Relaxed structures from a DFT study of an O vacancy in a stack of monoclinic HfO2(010) between Pt(111) electrodes

They can include metastable forms and reference structures, such as a clean host or a free molecule. Learned potentials proposed many of the starting structures, and made any amorphous part.

A periodic cell (Hf56O112Pt80), relaxed in r2SCAN:
248
Lattice="10.9768 0 0 3.1423 9.7328 0 -0.1696 0.1661 30.4492" pbc="T T T"
Pt 6.236 4.614 0.025
Pt 10.564 7.258 0.034
Pt 9.339 9.639 0.05
Pt 12.007 9.608 0.025
Pt 6.657 9.681 0.017
Pt 7.55 2.217 0.054
Pt 10.279 2.336 0.051
Pt 9.071 4.818 0.058
Pt 5.144 7.147 0.108
Pt 2.362 7.215 0.125
Pt 3.837 9.693 0.188
Pt 2.183 3.938 2.242
Pt 4.916 3.881 2.246
Pt 3.469 1.472 2.27
Pt 7.688 3.878 2.333
Pt 10.428 3.918 2.335
Pt 3.688 6.326 2.288
Pt 6.445 6.31 2.293
Pt 5.157 8.802 2.345
Pt 0.727 1.53 2.366
Pt 6.173 1.461 2.376
Pt 8.943 1.467 2.444
Pt 9.178 6.332 2.378
Pt 11.91 6.374 2.381
Pt 7.909 8.765 2.39
Pt 13.373 8.792 2.431
Pt 10.629 8.795 2.456
Pt 3.553 3.032 4.517
Pt 5.041 5.464 4.533
Pt 2.09 0.61 4.631
Pt 4.825 0.593 4.649
Pt 6.308 3.019 4.587
Pt 11.796 3.05 4.631
Pt 2.315 5.475 4.582
Pt 7.795 5.482 4.598
Pt 6.507 7.902 4.59
Pt 10.326 0.614 4.717
Pt 9.062 3.059 4.686
Pt 10.543 5.483 4.676
Pt 3.771 7.903 4.653
Pt 9.278 7.915 4.685
Pt 12.028 7.918 4.716
Pt 7.591 0.619 4.756
Pt 4.92 2.16 6.842
Pt 3.671 4.628 6.788
Pt 6.465 4.629 6.782
Pt 5.163 7.054 6.84
Pt 2.194 2.158 6.891
Pt 11.897 4.63 6.908
Pt 7.949 7.034 6.889
Pt 6.599 9.419 6.919
Pt 7.735 2.227 6.988
Pt 10.431 2.185 6.997
Pt 9.18 4.621 6.98
Pt 2.435 7.056 7.006
Pt 10.652 7.076 6.987
Pt 3.85 9.462 6.954
Pt 9.344 9.489 7.009
Pt 12.102 9.486 7.072
Pt 5.108 3.836 8.972
Pt 3.533 1.237 9.143
Pt 6.348 1.433 9.143
Pt 2.363 3.819 9.064
Pt 6.525 6.209 9.09
Pt 0.719 1.231 9.19
Pt 3.802 6.275 9.238
Pt 12.043 6.233 9.287
Pt 7.912 8.484 9.279
Pt 10.697 8.664 9.32
Pt 10.586 3.809 9.415
Pt 7.895 3.929 9.357
Pt 5.174 8.594 9.374
Pt 9.036 1.37 9.543
Pt 9.375 6.212 9.507
Pt 13.435 8.622 9.51
O 6.334 1.803 11.108
O 2.421 3.706 11.078
O 3.57 0.939 11.162
O 0.873 1.248 11.215
O 4.37 5.989 11.206
O 7.539 4.376 11.409
O 7.77 8 11.411
O 10.3 8.864 11.389
Hf 11.539 3.108 11.754
Hf 6.347 6.158 11.816
Hf 12.354 8.829 11.94
Hf 5.326 0.286 11.985
Hf 7.921 2.534 12.22
Hf 9.576 7 12.216
Hf 5.23 9.683 12.247
Hf 3.498 4.646 12.476
O 11.671 7.155 12.729
O 9.951 2.482 12.852
O 5.49 4.799 13.071
O 3.064 9.028 13.174
O 8.541 0.465 13.331
O 5.448 7.754 13.259
O 3.778 0.123 13.395
O 1.469 4.103 13.373
O 7.781 6.464 13.392
O 6.208 1.609 13.465
O 10.072 5.422 13.455
O 1.423 1.344 13.632
O 3.85 3.005 13.62
O 9.253 8.588 13.622
O 3 6.09 13.741
O 7.76 3.521 13.942
Hf 10.401 1.062 14.35
Hf 11.946 5.856 14.393
Hf 5.711 3.393 14.548
Hf 7.289 8.236 14.512
Hf 3.858 7.58 14.802
Hf 7.011 0.282 14.934
Hf 2.312 2.694 14.935
Hf 8.583 5.107 14.916
O 12.78 7.472 15.42
O 11.204 2.551 15.522
O 6.531 4.973 15.612
O 8.193 9.734 15.69
O 8.898 0.824 15.878
O 10.486 5.67 15.947
O 5.744 8.094 15.898
O 3.421 9.359 15.912
O 1.847 4.486 15.986
O 8.133 6.896 16.031
O 6.548 2.014 16.078
O 4.215 3.232 16.064
O 4.145 6.217 16.348
O 10.489 8.57 16.341
O 2.623 1.277 16.354
O 8.891 3.77 16.441
Hf 10.917 3.88 17.044
Hf 12.491 8.743 16.985
Hf 4.643 1.414 17.092
Hf 6.188 6.311 17.065
Hf 8.098 2.228 17.515
Hf 3.374 4.66 17.483
Hf 9.671 7.075 17.492
Hf 4.933 9.499 17.462
O 10.122 2.333 18.146
O 11.712 7.197 18.105
O 5.384 4.805 18.183
O 6.946 9.63 18.174
O 1.478 4.062 18.509
O 7.742 6.501 18.54
O 3.044 8.932 18.471
O 8.523 0.408 18.572
O 6.17 1.632 18.577
O 3.821 2.847 18.627
O 10.105 5.288 18.609
O 5.377 7.716 18.588
O 1.485 1.113 18.957
O 7.748 3.562 18.993
O 3.045 5.999 18.982
O 9.348 8.42 18.987
Hf 10.433 0.973 19.623
Hf 12.001 5.864 19.631
Hf 7.302 8.289 19.649
Hf 5.722 3.438 19.656
Hf 6.989 0.241 20.076
Hf 2.292 2.642 20.068
Hf 8.563 5.102 20.096
Hf 3.852 7.532 20.065
O 11.248 2.498 20.728
O 12.787 7.419 20.724
O 8.109 9.829 20.742
O 6.544 4.955 20.769
O 8.893 0.796 21.094
O 4.202 3.237 21.118
O 10.464 5.695 21.115
O 5.768 8.108 21.101
O 1.827 4.448 21.168
O 8.113 6.89 21.225
O 3.418 9.325 21.184
O 6.535 2.014 21.256
O 8.909 3.699 21.524
O 4.192 6.165 21.524
O 2.643 1.297 21.567
O 10.43 8.646 21.61
Hf 10.895 3.855 22.201
Hf 6.192 6.332 22.239
Hf 12.475 8.763 22.231
Hf 4.66 1.447 22.255
Hf 3.365 4.625 22.625
Hf 8.085 2.186 22.702
Hf 9.663 7.11 22.684
Hf 4.956 9.506 22.664
O 10.113 2.33 23.342
O 11.679 7.222 23.34
O 5.359 4.818 23.364
O 7.03 9.624 23.351
O 3.814 2.847 23.722
O 1.457 4.023 23.699
O 10.074 5.27 23.697
O 7.745 6.58 23.745
O 5.376 7.713 23.723
O 3.032 8.908 23.69
O 8.51 0.4 23.791
O 6.185 1.601 23.849
O 7.696 3.647 24.012
O 3.001 6.005 24.051
O 1.526 1.084 24.18
O 9.43 8.362 24.35
Hf 10.439 0.954 24.826
Hf 5.693 3.427 24.79
Hf 11.987 5.805 24.752
Hf 7.361 8.357 24.86
Hf 8.533 5.146 25.155
Hf 3.832 7.497 25.193
Hf 2.318 2.671 25.286
Hf 7.065 0.203 25.463
O 6.597 4.89 25.917
O 11.29 2.412 25.985
O 8.181 9.82 26.049
O 12.888 7.052 26.086
O 8.924 0.756 26.236
O 4.218 3.107 26.201
O 10.37 5.673 26.171
O 5.75 8.116 26.167
O 8.944 3.552 26.327
O 3.364 9.211 26.325
O 1.751 4.392 26.391
O 4.271 6.021 26.602
O 8.091 6.888 26.593
O 6.561 2.019 26.727
O 2.623 1.334 26.791
O 10.605 8.593 27.125
Hf 10.71 3.789 27.344
Hf 6.185 6.301 27.377
Hf 4.579 1.517 27.46
Hf 2.574 5.769 27.719
Hf 5.03 9.407 27.716
Hf 12.612 9.361 27.825
Hf 9.839 6.855 27.87
Hf 7.744 3.224 27.962
O 6.319 4.619 28.444
O 8.97 4.96 28.385
O 11.498 5.478 28.369
O 9.655 2.413 28.461
O 13.144 7.555 28.521
O 6.925 9.606 28.454
O 0.248 0.297 28.647
O 5.048 7.518 28.554
Pt 4.689 2.432 30.12
Pt 3.385 4.858 30.172
Pt 1.974 2.537 30.38
Pt 11.692 4.962 30.437
Pt 7.723 7.385 30.445

A periodic cell (Hf56O111Pt80, net moment 26.9 μB), relaxed in HSE06:
247
Lattice="10.9768 0 0 3.1423 9.7328 0 -0.1696 0.1661 30.4492" pbc="T T T"
Pt 6.305 4.66 0.01
Pt 9.381 9.639 0.045
Pt 6.709 9.675 -0.001
Pt 7.581 2.236 0.089
Pt 10.311 2.364 0.059
Pt 9.123 4.822 0.053
Pt 2.417 7.245 0.111
Pt 5.195 7.171 0.092
Pt 10.615 7.274 0.053
Pt 12.041 9.638 0.096
Pt 3.883 9.708 0.192
Pt 2.191 3.94 2.236
Pt 4.93 3.885 2.242
Pt 3.487 1.456 2.265
Pt 3.697 6.335 2.291
Pt 6.464 6.312 2.28
Pt 5.158 8.801 2.348
Pt 6.187 1.444 2.389
Pt 0.742 1.52 2.389
Pt 7.7 3.878 2.362
Pt 10.437 3.888 2.352
Pt 9.196 6.319 2.363
Pt 11.923 6.361 2.382
Pt 7.927 8.745 2.368
Pt 8.95 1.466 2.491
Pt 10.651 8.783 2.463
Pt 13.393 8.793 2.453
Pt 3.543 3.049 4.513
Pt 5.03 5.475 4.537
Pt 2.071 0.611 4.631
Pt 4.796 0.621 4.614
Pt 6.294 3.031 4.586
Pt 11.778 3.052 4.635
Pt 2.312 5.468 4.576
Pt 7.779 5.501 4.594
Pt 6.491 7.913 4.566
Pt 10.311 0.625 4.747
Pt 9.041 3.061 4.719
Pt 10.53 5.488 4.655
Pt 3.753 7.907 4.683
Pt 9.272 7.928 4.67
Pt 12.02 7.927 4.691
Pt 7.561 0.627 4.79
Pt 4.904 2.189 6.829
Pt 3.643 4.649 6.796
Pt 6.432 4.654 6.781
Pt 5.145 7.092 6.838
Pt 2.16 2.187 6.873
Pt 11.875 4.662 6.884
Pt 7.916 7.064 6.855
Pt 6.574 9.463 6.883
Pt 10.392 2.204 7.019
Pt 7.71 2.265 7.008
Pt 9.164 4.666 6.95
Pt 2.413 7.082 7.005
Pt 10.63 7.106 6.961
Pt 3.818 9.497 6.969
Pt 9.299 9.514 7
Pt 12.058 9.5 7.084
Pt 5.095 3.845 8.988
Pt 3.517 1.261 9.132
Pt 2.367 3.844 9.057
Pt 6.524 6.234 9.078
Pt 0.717 1.237 9.216
Pt 6.317 1.425 9.154
Pt 3.812 6.282 9.238
Pt 7.914 8.528 9.238
Pt 10.559 3.84 9.349
Pt 7.859 3.923 9.331
Pt 12.032 6.264 9.267
Pt 10.701 8.692 9.333
Pt 5.176 8.605 9.373
Pt 9.344 6.238 9.45
Pt 13.441 8.631 9.504
Pt 9.023 1.374 9.575
O 3.572 0.955 11.137
O 6.33 1.789 11.113
O 2.377 3.736 11.062
O 0.873 1.273 11.237
O 4.34 6.01 11.202
O 7.547 4.389 11.375
O 10.263 8.827 11.384
O 7.739 7.972 11.453
Hf 11.496 3.144 11.66
Hf 6.327 6.147 11.758
Hf 5.31 0.26 11.947
Hf 12.306 8.819 11.893
Hf 7.948 2.537 12.094
Hf 9.54 6.969 12.159
Hf 5.247 9.676 12.16
Hf 3.478 4.65 12.44
O 11.639 7.139 12.723
O 9.967 2.476 12.846
O 5.466 4.768 13.035
O 2.979 8.975 13.212
O 8.511 0.465 13.316
O 5.417 7.76 13.269
O 3.772 0.102 13.358
O 1.441 4.072 13.364
O 10.049 5.402 13.441
O 7.746 6.415 13.38
O 6.142 1.545 13.488
O 3.811 3 13.596
O 9.244 8.536 13.644
O 1.415 1.226 13.683
O 2.965 6.086 13.735
O 7.726 3.459 13.889
Hf 10.378 1.046 14.296
Hf 11.938 5.838 14.329
Hf 7.272 8.222 14.448
Hf 5.679 3.348 14.484
Hf 8.527 5.029 14.826
Hf 3.826 7.603 14.753
Hf 6.977 0.261 14.898
Hf 2.286 2.638 14.891
O 11.197 2.496 15.52
O 12.731 7.408 15.509
O 6.511 4.904 15.604
O 8.162 9.708 15.681
O 8.873 0.763 15.895
O 10.484 5.624 15.93
O 5.737 8.089 15.89
O 3.397 9.311 15.947
O 4.208 3.195 16.044
O 1.833 4.432 15.986
O 8.087 6.808 15.997
O 6.536 1.979 16.086
O 4.183 6.18 16.295
O 2.626 1.26 16.383
O 8.905 3.738 16.414
O 10.411 8.581 16.444
Hf 10.932 3.799 17.033
Hf 6.148 6.304 16.979
Hf 12.465 8.738 17.008
Hf 4.642 1.388 17.076
Hf 9.719 6.897 17.307
Hf 3.369 4.632 17.436
Hf 4.931 9.475 17.442
Hf 8.094 2.221 17.486
O 10.119 2.288 18.142
O 5.386 4.857 18.194
O 6.995 9.603 18.21
O 11.521 7.323 18.285
O 1.49 4.037 18.511
O 3.029 8.928 18.485
O 8.504 0.42 18.634
O 6.189 1.623 18.606
O 3.845 2.873 18.614
O 10.122 5.212 18.581
O 8.03 6.822 18.6
O 5.383 7.692 18.592
O 2.978 6.043 18.883
O 1.497 1.091 18.958
O 7.747 3.601 18.956
Hf 10.474 0.966 19.645
Hf 5.727 3.479 19.633
Hf 11.993 5.836 19.636
Hf 7.163 8.3 19.748
Hf 2.317 2.628 20.066
Hf 8.593 5.102 20.118
Hf 3.813 7.491 20.068
Hf 7.106 0.427 20.194
O 6.58 4.987 20.739
O 8.255 9.744 20.657
O 11.288 2.473 20.759
O 12.824 7.35 20.779
O 4.226 3.2 21.106
O 10.465 5.681 21.104
O 5.714 8.08 21.124
O 8.931 0.834 21.156
O 1.845 4.424 21.162
O 8.108 6.911 21.239
O 3.413 9.298 21.181
O 6.575 2.044 21.288
O 2.709 1.223 21.51
O 8.927 3.699 21.527
O 4.221 6.099 21.478
O 10.48 8.6 21.478
Hf 10.908 3.852 22.234
Hf 4.668 1.443 22.288
Hf 6.194 6.31 22.288
Hf 12.498 8.747 22.26
Hf 3.374 4.616 22.638
Hf 9.675 7.126 22.707
Hf 4.953 9.508 22.699
Hf 8.126 2.216 22.797
O 7.042 9.607 23.334
O 10.124 2.354 23.387
O 5.366 4.797 23.363
O 11.672 7.245 23.356
O 3.83 2.822 23.702
O 1.475 4.035 23.702
O 10.084 5.296 23.695
O 5.379 7.709 23.712
O 3.052 8.919 23.688
O 8.534 0.402 23.825
O 6.206 1.628 23.836
O 7.765 6.591 23.756
O 7.711 3.68 24.042
O 3.015 6.013 24.026
O 1.537 1.113 24.163
O 9.441 8.395 24.324
Hf 5.719 3.43 24.835
Hf 12.007 5.807 24.789
Hf 10.463 0.935 24.893
Hf 7.387 8.357 24.898
Hf 8.553 5.168 25.215
Hf 3.848 7.477 25.234
Hf 2.325 2.68 25.321
Hf 7.09 0.178 25.541
O 6.597 4.931 25.91
O 11.312 2.42 26.007
O 12.925 7.043 26.071
O 8.202 9.826 26.058
O 4.231 3.103 26.196
O 10.389 5.679 26.19
O 5.774 8.1 26.168
O 8.948 0.748 26.294
O 3.422 9.225 26.293
O 8.953 3.561 26.355
O 1.769 4.41 26.408
O 4.277 6.027 26.641
O 8.106 6.888 26.594
O 6.574 2.025 26.734
O 2.65 1.338 26.79
O 10.595 8.592 27.136
Hf 10.72 3.803 27.384
Hf 6.203 6.307 27.437
Hf 4.591 1.53 27.503
Hf 5.043 9.41 27.723
Hf 2.573 5.815 27.779
Hf 7.77 3.208 28.02
Hf 9.841 6.866 27.951
Hf 12.593 9.47 27.991
O 6.346 4.6 28.445
O 9.01 4.936 28.401
O 11.511 5.496 28.389
O 9.684 2.386 28.481
O 13.135 7.622 28.518
O 6.932 9.624 28.455
O 5.04 7.538 28.551
O 0.287 0.326 28.655
Pt 4.739 2.443 30.155
Pt 3.437 4.888 30.195
Pt 2.036 2.539 30.445
Pt 11.746 4.983 30.428
Pt 7.778 7.369 30.363

A periodic cell (Hf56O111Pt80, net moment 26.2 μB), relaxed in HSE06:
247
Lattice="10.9768 0 0 3.1423 9.7328 0 -0.1696 0.1661 30.4492" pbc="T T T"
Pt 6.313 4.598 0.001
Pt 11.911 4.754 -0.002
Pt 6.705 9.616 0.016
Pt 12.047 9.552 0.049
Pt 7.601 2.161 0.104
Pt 10.33 2.301 0.064
Pt 9.12 4.77 0.065
Pt 5.199 7.123 0.101
Pt 10.62 7.221 0.055
Pt 3.831 9.64 0.128
Pt 9.392 9.581 0.056
Pt 2.404 7.175 0.181
Pt 2.206 3.898 2.25
Pt 3.505 1.435 2.281
Pt 0.749 1.482 2.344
Pt 4.957 3.848 2.261
Pt 3.735 6.289 2.323
Pt 6.486 6.278 2.284
Pt 5.176 8.78 2.319
Pt 6.209 1.407 2.405
Pt 7.721 3.842 2.359
Pt 10.453 3.866 2.366
Pt 9.213 6.292 2.373
Pt 11.942 6.325 2.405
Pt 7.944 8.717 2.372
Pt 13.412 8.752 2.45
Pt 8.97 1.421 2.469
Pt 10.677 8.747 2.457
Pt 3.562 3.027 4.531
Pt 2.085 0.586 4.615
Pt 4.809 0.596 4.628
Pt 6.313 3.005 4.598
Pt 11.796 3.023 4.622
Pt 2.332 5.445 4.597
Pt 5.054 5.454 4.554
Pt 7.798 5.473 4.598
Pt 6.51 7.896 4.56
Pt 10.338 0.605 4.723
Pt 9.058 3.029 4.704
Pt 10.545 5.463 4.665
Pt 3.772 7.891 4.675
Pt 9.293 7.91 4.672
Pt 12.039 7.906 4.698
Pt 7.582 0.603 4.786
Pt 4.916 2.167 6.842
Pt 3.659 4.629 6.81
Pt 6.445 4.636 6.788
Pt 5.16 7.078 6.836
Pt 2.172 2.169 6.871
Pt 11.887 4.639 6.889
Pt 7.928 7.046 6.859
Pt 6.588 9.446 6.893
Pt 7.724 2.248 7.004
Pt 10.408 2.192 7.003
Pt 9.172 4.643 6.954
Pt 2.428 7.062 7.009
Pt 10.643 7.083 6.968
Pt 3.832 9.484 6.956
Pt 9.312 9.488 7.008
Pt 12.073 9.488 7.07
Pt 5.104 3.834 8.996
Pt 3.528 1.244 9.139
Pt 6.331 1.423 9.149
Pt 2.377 3.828 9.067
Pt 6.528 6.219 9.082
Pt 0.723 1.232 9.205
Pt 3.818 6.274 9.242
Pt 7.875 3.921 9.345
Pt 12.041 6.251 9.265
Pt 7.919 8.503 9.262
Pt 10.697 8.68 9.333
Pt 10.574 3.825 9.356
Pt 5.179 8.6 9.355
Pt 9.031 1.368 9.547
Pt 9.358 6.22 9.464
Pt 13.441 8.626 9.487
O 3.56 0.955 11.137
O 6.341 1.793 11.098
O 2.388 3.735 11.069
O 0.862 1.276 11.22
O 4.349 6.021 11.201
O 7.536 4.381 11.376
O 7.764 8 11.398
O 10.288 8.851 11.371
Hf 11.507 3.145 11.686
Hf 6.336 6.151 11.768
Hf 5.311 0.283 11.947
Hf 12.332 8.84 11.903
Hf 7.923 2.54 12.166
Hf 9.561 7.004 12.177
Hf 5.226 9.699 12.2
Hf 3.476 4.671 12.452
O 11.652 7.169 12.726
O 9.954 2.5 12.845
O 5.468 4.799 13.043
O 3.017 9.024 13.19
O 8.522 0.484 13.313
O 5.426 7.784 13.27
O 3.772 0.128 13.357
O 1.443 4.111 13.363
O 7.758 6.464 13.367
O 6.179 1.608 13.462
O 10.055 5.449 13.467
O 3.82 3.033 13.614
O 9.236 8.589 13.615
O 1.414 1.301 13.663
O 2.974 6.108 13.742
O 7.733 3.52 13.913
Hf 10.384 1.077 14.316
Hf 11.937 5.872 14.366
Hf 5.688 3.398 14.514
Hf 7.268 8.25 14.468
Hf 3.835 7.611 14.781
Hf 6.981 0.294 14.904
Hf 2.286 2.69 14.912
Hf 8.543 5.096 14.87
O 11.192 2.548 15.525
O 12.75 7.463 15.468
O 6.513 4.967 15.61
O 8.167 9.749 15.669
O 8.875 0.815 15.878
O 5.735 8.11 15.898
O 3.401 9.355 15.932
O 1.825 4.483 15.987
O 10.469 5.694 15.968
O 8.104 6.881 15.997
O 6.531 2.016 16.076
O 4.202 3.234 16.057
O 4.159 6.223 16.329
O 2.619 1.29 16.371
O 8.891 3.779 16.424
O 10.435 8.608 16.396
Hf 10.91 3.867 17.038
Hf 6.171 6.336 17.032
Hf 12.464 8.769 16.994
Hf 4.634 1.417 17.078
Hf 9.672 7.016 17.403
Hf 8.083 2.247 17.496
Hf 3.367 4.672 17.458
Hf 4.923 9.51 17.451
O 10.102 2.341 18.149
O 5.374 4.856 18.194
O 11.604 7.29 18.199
O 6.97 9.628 18.189
O 1.468 4.081 18.513
O 7.839 6.668 18.533
O 3.024 8.957 18.479
O 8.496 0.436 18.593
O 6.165 1.65 18.587
O 3.822 2.885 18.626
O 10.094 5.29 18.607
O 5.366 7.732 18.596
O 3 6.041 18.939
O 1.478 1.128 18.956
O 7.727 3.606 18.968
Hf 10.441 0.995 19.633
Hf 5.708 3.474 19.644
Hf 11.985 5.875 19.637
Hf 7.229 8.312 19.698
Hf 7.022 0.332 20.122
Hf 2.29 2.658 20.069
Hf 8.562 5.115 20.106
Hf 3.821 7.533 20.067
O 8.162 9.806 20.721
O 11.257 2.507 20.75
O 6.547 4.987 20.758
O 12.8 7.4 20.759
O 8.889 0.823 21.109
O 4.197 3.242 21.123
O 10.456 5.699 21.121
O 5.743 8.109 21.116
O 1.825 4.455 21.172
O 8.108 6.913 21.218
O 3.406 9.331 21.179
O 6.535 2.026 21.262
O 2.665 1.277 21.538
O 8.906 3.721 21.524
O 4.188 6.169 21.527
O 10.447 8.615 21.523
Hf 10.894 3.884 22.223
Hf 12.475 8.774 22.243
Hf 4.646 1.457 22.271
Hf 6.185 6.334 22.262
Hf 3.349 4.648 22.645
Hf 8.083 2.221 22.733
Hf 9.66 7.131 22.699
Hf 4.946 9.52 22.679
O 10.094 2.369 23.355
O 5.34 4.828 23.36
O 11.665 7.261 23.368
O 7.013 9.639 23.363
O 3.805 2.864 23.72
O 1.447 4.079 23.71
O 10.078 5.312 23.719
O 7.751 6.601 23.745
O 5.377 7.726 23.733
O 3.039 8.928 23.683
O 8.504 0.426 23.776
O 6.179 1.634 23.849
O 7.684 3.675 24.028
O 2.989 6.019 24.104
O 1.514 1.129 24.15
O 9.413 8.408 24.323
Hf 10.442 0.978 24.821
Hf 5.69 3.458 24.815
Hf 11.975 5.852 24.81
Hf 7.36 8.363 24.891
Hf 8.52 5.16 25.199
Hf 3.879 7.473 25.226
Hf 2.314 2.681 25.303
Hf 7.054 0.214 25.49
O 6.555 4.974 25.869
O 11.292 2.429 25.974
O 12.874 7.184 26.148
O 8.184 9.822 26.073
O 8.941 0.697 26.224
O 4.219 3.111 26.212
O 10.366 5.676 26.202
O 5.76 8.11 26.197
O 3.423 9.216 26.266
O 8.913 3.555 26.359
O 1.759 4.421 26.382
O 8.088 6.88 26.607
O 4.25 6.033 26.669
O 2.622 1.341 26.794
O 6.572 2.005 26.753
O 10.602 8.522 27.085
Hf 10.704 3.8 27.35
Hf 6.203 6.291 27.449
Hf 4.58 1.528 27.496
Hf 12.673 8.985 27.552
Hf 2.626 5.628 27.849
Hf 5.014 9.426 27.762
Hf 7.791 3.149 28.049
Hf 9.796 6.826 27.962
O 6.349 4.555 28.424
O 8.976 4.944 28.415
O 11.516 5.429 28.406
O 9.736 2.478 28.521
O 6.908 9.645 28.479
O 2.243 7.389 28.63
O 5.078 7.541 28.57
O 3.265 9.874 28.599
Pt 4.754 2.38 30.18
Pt 3.449 4.799 30.238
Pt 2.029 2.456 30.431
Pt 7.782 7.326 30.375
